Relaxed surfaces of AcHf2N3 (P-3m1)

Miller indices refer to the conventional cell with roughly a = 3.4 Å, c = 8.7 Å. A slab's termination, or an adsorbate's site, needn't be the most stable one. Unless it was free, the lattice is the bulk crystal's, which may come from another functional.

A (0001) slab with Ac beyond the crystal's formula (Ac2Hf2N3), relaxed in r2SCAN:
7
Lattice="3.3231 0 0 -1.6615 2.8779 0 0 0 24.5903" pbc="T T F"
Ac 0 0 8.013
N 0 1.919 9.857
Hf 1.662 0.959 10.961
N 0 0 12.295
Hf 0 1.919 13.629
N 1.662 0.959 14.734
Ac 0 0 16.577
